Relaxed structures from a DFT study of the gas-phase insertion VOCl3 + SiH2 → VO(SiH2Cl)Cl2

They can include metastable forms and fragments. Learned potentials proposed many of the starting structures.

A free molecule (3 Cl, 2 H, 1 O, 1 Si and 1 V atoms, singlet), relaxed in ωB97X-D3(BJ):
8
pbc="F F F"
V 0.346 1.259 0.398
Cl -0.054 0.852 2.46
Cl 2.216 1.209 -0.641
O -0.798 1.976 -0.357
Si -0.412 -0.908 -0.406
H -0.343 -0.908 -1.882
H -1.786 -1.134 0.09
Cl 0.832 -2.346 0.34
